Relaxed structures: amorphous Al47Hf39Si14 oxide

A learned potential made each cell by melting and quenching, and DFT then relaxed it at 0 K.

A cell of the glass, with its volume free (Al16Hf14O62Si5), relaxed in r2SCAN+rVV10:
97
Lattice="10.2753 0 0 0 10.2753 0 0 0 10.2753" pbc="T T T"
Al 6.897 1.468 0.064
Al 9.557 3.077 0.397
O 5.8 3.722 0.545
Hf 3.997 4.505 0.601
O 7.413 5.937 0.637
O 2.652 8.068 0.747
O 3.103 2.514 0.87
O 0.396 6.245 0.939
O 5.456 8.659 0.881
O 8.291 2.106 1.078
O 9.664 10.269 1.239
O 4.995 6.112 1.507
O 3.842 0.096 1.672
O 6.697 0.619 1.691
Al 1.211 4.871 1.668
Hf 1.251 9.219 1.731
O 0.319 3.335 1.8
Si 8.365 0.584 2.069
Si 3.18 1.464 2.132
O 2.86 4.883 2.356
Al 6.144 9.262 2.398
O 1.634 1.022 2.562
O 7.871 9.458 2.942
Si 5.517 6.205 3.039
Al 0.428 2.188 3.141
O 6.491 7.506 3.23
O 10.151 8.38 3.195
O 9.206 1.268 3.37
O 3.931 2.139 3.441
O 5.993 4.774 3.539
O 0.754 5.261 3.462
O 2.369 8.736 3.467
O 4.158 6.676 3.891
O 5.15 9.599 3.918
Al 2.585 5.635 4
O 8.503 6.04 4.049
O 8.925 3.612 4.206
Hf 8.382 8.042 4.347
Al 3.858 8.38 4.324
Si 9.708 5.048 4.371
Al 7.171 4.026 4.522
Al 0.988 8.228 4.558
O 6.841 2.207 4.66
O 1.213 2.599 4.674
Al 8.403 1.442 4.935
Al 3.007 2.614 4.92
Hf 5.255 0.993 5.048
O 3.001 4.375 5.171
O 1.869 6.811 5.16
O 3.276 0.9 5.508
O 8.355 9.988 5.489
O 1.005 9.689 5.591
O 9.899 7.556 5.67
O 0.021 4.849 5.946
O 7.117 4.715 6.11
O 3.793 8.514 6.093
Al 0.435 3.105 6.228
O 9.495 1.82 6.27
O 4.586 2.8 6.256
Al 9.902 0.012 6.516
O 7.135 7.467 6.501
Al 0.693 6.433 6.63
O 5.98 0.435 6.843
O 4.902 6.033 6.811
Si 6.572 5.968 6.922
Hf 2.528 9.954 6.915
Hf 3.474 4.501 7.146
O 1.775 3.193 7.376
O 2.379 6.17 7.516
Al 3.966 7.426 7.57
O 0.911 0.541 7.813
O 9.261 9.235 7.761
Hf 7.234 9.184 7.878
Hf 5.287 1.979 8.099
O 3.441 0.861 8.312
O 0.091 6.471 8.344
O 2.713 8.487 8.445
O 6.739 5.616 8.521
O 5.261 8.377 8.508
O 3.95 3.423 8.811
O 6.939 2.738 8.895
O 7.909 0.328 9.308
Hf 2.094 2.143 9.261
O 4.049 6.176 9.44
O 7.684 7.96 9.417
Hf 9.965 10.212 9.437
O 0.138 2.065 9.589
Hf 1.829 6.796 9.611
O 5.356 0.797 9.727
Al 7.133 4.345 9.804
O 8.941 4.429 9.805
Hf 9.118 6.58 9.963
Hf 3.867 9.604 10.045
Hf 5.91 7.029 10.116
O 0.242 8.363 10.138
O 1.966 4.679 10.179
O 1.864 0.224 10.264

A cell of the glass, with its volume free (Al16Hf14O62Si5), relaxed in r2SCAN+rVV10:
97
Lattice="10.5499 0 0 0 10.5499 0 0 0 10.5499" pbc="T T T"
O 4.692 7.577 0.022
O 1.784 6.729 0.118
O 4.533 3.055 0.166
Si 8.664 6.98 0.153
Al 2.865 2.659 0.266
O 9.794 4.096 0.304
O 9.545 8.346 0.527
Si 2.76 10.314 0.474
O 1.779 3.969 0.755
O 7.286 9.929 0.822
Al 8.995 9.986 1.037
Al 3.194 7.237 1.131
Hf 5.51 9.351 1.052
O 2.506 1.184 1.287
O 8.026 6.116 1.309
O 3.202 9.095 1.44
Hf 6.023 2.507 1.524
O 8.098 2.315 1.633
O 3.963 5.792 1.821
O 5.062 0.659 2.009
O 6.427 4.372 2.162
Al 0.912 4.005 2.281
O 5.925 8.055 2.442
O 9.86 10.51 2.419
Hf 8.585 4.363 2.452
O 4.052 3.094 2.597
O 10.464 5.456 2.56
O 10.262 2.939 2.768
Si 3.738 4.657 2.922
O 1.98 7.527 2.872
Hf 6.188 6.261 3.152
Hf 3.52 1.181 3.318
Hf 9.105 1.401 3.495
O 2.167 4.617 3.472
O 7.406 0.332 3.732
O 7.97 5.83 3.845
O 2.356 10.201 4.006
O 7.994 3.187 4.062
O 4.665 5.204 4.116
Hf 0.755 6.409 4.131
Si 2.52 8.57 4.06
O 2.03 2.234 4.221
O 4.005 8.132 4.396
O 5.148 1.448 4.565
Si 6.408 0.39 4.952
O 9.721 7.151 4.995
Al 2.095 3.724 5.28
O 1.534 8.029 5.258
O 9.811 1.93 5.365
O 6.195 6.548 5.453
O 10.36 10.067 5.459
Al 8.097 6.466 5.613
O 5.928 9.585 5.624
Hf 1.117 0.998 5.686
O 1.384 5.326 5.736
Al 4.983 5.125 5.92
O 3.704 3.786 5.959
Hf 8.186 3.212 6.085
O 7.014 1.286 6.177
Al 4.821 2.412 6.184
O 6.118 3.743 6.204
O 3.415 1.201 6.284
Hf 4.75 8.111 6.293
O 8.672 5.024 6.427
Hf 10.334 8.456 6.474
O 1.261 2.871 6.577
O 3.772 6.245 6.795
O 8.365 7.866 6.853
Al 2.068 5.951 7.276
O 3.538 9.154 7.429
O 1.35 0.35 7.638
O 1.114 7.354 7.802
Al 6.921 1.176 7.945
O 5.844 7.698 7.945
O 5.227 1.963 8.022
Hf 3.369 0.423 8.073
O 8.162 2.433 8.106
Al 7.398 8.505 8.173
Al 1.35 3.047 8.266
O 10.032 9.3 8.426
O 7.083 10.149 8.502
O 1.482 4.789 8.621
Al 0.14 0.367 9.007
O 0.048 2.185 8.995
O 5.538 5.038 8.998
O 2.64 2.216 9.133
Al 5.468 3.35 9.246
Al 5.69 6.707 9.383
Hf 0.583 8.041 9.617
O 7.458 7.401 9.681
O 9.916 6.358 9.792
O 4.054 10.485 10.049
Hf 8.863 2.481 10.118
O 6.792 2.583 10.15
O 1.436 9.938 10.122
O 9.466 0.553 10.309
Al 0.698 5.137 10.258

A cell of the glass, with its volume free (Al18Hf14O65Si5), relaxed in r2SCAN+rVV10:
102
Lattice="10.4706 0 0 0 10.4706 0 0 0 10.4706" pbc="T T T"
Hf 7.9 4.97 0.046
O 10.011 4.515 0.133
O 9.692 8.96 0.096
O 0.187 0.874 0.302
O 7.781 2.919 0.376
O 3.939 3.27 0.366
Hf 6.218 10.469 0.398
Hf 2.074 7.001 0.63
Hf 5.309 7.252 0.78
O 6.934 8.557 0.849
O 4.563 9.298 0.893
Al 8.559 7.947 0.98
Si 3.124 10.07 0.962
O 3.692 5.84 1.158
O 1.923 9.015 1.43
O 6.653 5.831 1.457
Al 4.601 2.141 1.558
O 0.705 6.361 1.711
Hf 10.382 10.167 1.709
O 6.279 1.393 1.798
Al 10.43 4.724 1.877
O 3.359 0.868 1.951
Al 8.045 2.346 2.111
O 9.74 3.057 2.393
O 1.627 3.986 2.469
O 8.927 5.62 2.487
O 9.305 8.446 2.491
O 8.661 0.661 2.646
O 4.893 7.449 2.723
O 1.103 0.791 3.041
Al 0.783 2.551 3.102
O 4.451 3.08 3.051
Al 7.169 5.321 3.077
O 7.222 3.541 3.18
Hf 3.386 4.902 3.232
O 6.342 9.452 3.715
O 2.37 6.495 3.924
Si 4.975 8.578 3.894
O 3.658 9.47 3.867
Al 2.605 0.36 3.957
Hf 9.346 7.176 3.999
O 5.502 5.107 4.097
Al 5.769 3.229 4.262
O 7.465 6.634 4.292
Hf 7.786 0.043 4.436
O 6.501 1.611 4.773
O 0.96 2.723 4.83
O 0.597 7.934 5.028
O 2.95 4.365 5.068
O 8.79 8.852 5.118
O 3.455 1.416 5.214
O 10.424 5.638 5.152
Si 1.444 6.511 5.236
O 5.138 7.755 5.321
Al 6.053 6.222 5.421
O 9.686 0.728 5.503
O 1.705 10.209 5.492
Si 10.428 2.132 5.949
O 5.138 3.31 6.069
O 9.206 3.129 6.205
Hf 10.454 9.465 6.22
O 7.28 5.175 6.305
Hf 2.825 3.013 6.411
Al 3.15 0.015 6.511
O 4.865 9.96 6.513
Hf 5.644 1.345 6.603
O 7.363 0.176 6.726
O 2.123 6.472 6.694
Hf 9.222 4.979 6.855
O 1.089 1.912 7.102
O 5.195 6.179 7.091
Hf 4.717 8.085 7.545
O 2.886 8.962 7.47
O 3.658 1.403 7.664
Hf 5.964 4.414 7.786
O 0.594 4.469 7.818
O 10.025 6.713 7.755
O 8.907 8.966 7.894
O 6.544 2.405 8.112
Si 7.569 9.824 8.103
Al 1.269 6.103 8.176
O 0.633 10.096 8.159
O 3.909 3.825 8.334
O 6.307 8.896 8.539
O 8.017 4.396 8.587
O 9.72 2.331 8.875
Al 1.957 9.195 8.875
Al 0.601 1.177 9.058
Al 9.7 7.886 9.094
Al 8 2.294 9.163
Al 3.576 2.197 9.339
O 1.138 7.694 9.327
O 7.671 0.435 9.383
Al 0.463 3.656 9.377
O 1.787 2.478 9.487
O 4.046 7.522 9.532
O 2.151 5.438 9.644
O 5.7 5.243 9.696
O 2.617 10.4 9.918
Al 3.869 4.812 9.974
O 4.856 1.146 10.1
O 8.601 6.813 10.084

A cell of the glass, with its volume free (Al16Hf14O62Si5), relaxed in r2SCAN+rVV10:
97
Lattice="10.5495 0 0 0 10.5495 0 0 0 10.5495" pbc="T T T"
Al 0.496 10.374 0.128
Hf 7.479 3.467 0.196
O 5.576 6.447 0.339
O 7.179 8.75 0.254
O 3.436 2.293 0.383
Si 4.174 3.727 0.493
Hf 10.053 6.244 0.453
O 0.407 8.632 0.667
Al 3.961 6.555 0.806
O 5.697 3.482 0.969
Si 10.445 2.4 1.092
O 7.259 0.786 1.434
O 9.052 3.116 1.369
Hf 3.461 0.532 1.537
O 3.455 4.848 1.502
O 10.473 0.802 1.564
O 1.117 3.142 1.834
O 1.145 6.11 1.912
Hf 1.737 8.03 2.015
O 9.091 6.604 2.108
Al 1.889 4.609 2.338
O 3.696 7.421 2.423
O 2.041 10.018 2.541
Al 7.261 9.975 2.501
O 4.839 10.122 2.69
O 8.939 9.425 2.815
O 6.757 8.23 2.975
O 3.529 1.878 3.052
Al 8.464 7.712 3.215
Hf 0.161 10.313 3.38
O 0.644 8.321 3.723
Hf 4.956 8.278 3.777
O 6.865 0.199 4.006
O 2.071 4.229 4.124
Al 2.335 2.44 4.175
O 0.779 1.591 4.319
O 5.954 2.722 4.315
Hf 4.996 0.973 4.395
O 7.898 4.556 4.551
O 8.662 7.193 4.887
O 8.543 2.016 4.957
Si 7.301 3.166 5.034
O 4.383 9.608 5.186
O 9.846 10.059 5.187
O 10.422 4.048 5.32
Al 9.217 5.471 5.264
O 5.081 7.097 5.427
Al 10.194 2.324 5.511
O 0.317 6.281 5.527
O 3.225 1.772 5.562
Si 1.424 5.04 5.572
O 2.678 6.19 5.621
Hf 7.963 10.519 5.648
Hf 0.343 8.319 5.834
O 6.948 8.817 5.894
O 1.745 9.661 5.868
O 5.905 0.716 6.242
Si 4.048 6.36 6.459
Al 7.852 7.432 6.62
O 7.033 3.157 6.711
Hf 2.163 0.744 6.865
O 8.445 5.732 6.919
O 1.684 4.321 7.004
O 4.646 5 7.011
Hf 5.282 9.13 7.017
O 0.28 1.633 7.066
O 9.259 8.47 7.118
O 8.28 0.901 7.354
O 3.839 7.59 7.615
Al 6.547 1.484 7.723
Al 7.986 4.275 7.737
O 6.628 7.5 7.994
O 1.098 8.342 8.138
O 3.441 10.121 8.136
O 9.42 3.383 8.241
Al 5.027 3.985 8.339
O 6.247 10.248 8.363
O 2.381 2.017 8.486
O 5.05 2.182 8.499
Al 9.391 1.49 8.601
Hf 0.954 3.526 8.643
Al 10.004 8.657 8.696
Al 2.735 8.429 8.807
O 6.689 4.401 8.934
O 9.899 10.332 9.295
Al 3.654 1.135 9.368
O 7.665 1.8 9.498
O 3.951 4.471 9.63
O 9.223 7.409 9.59
Hf 7.128 6.969 9.873
O 0.08 2.071 10.023
O 0.678 4.904 9.996
Hf 6.698 0.006 10.29
O 2.214 0.072 10.441
O 4.745 0.189 10.525
O 8.297 5.306 10.525
O 2.917 7.674 10.45
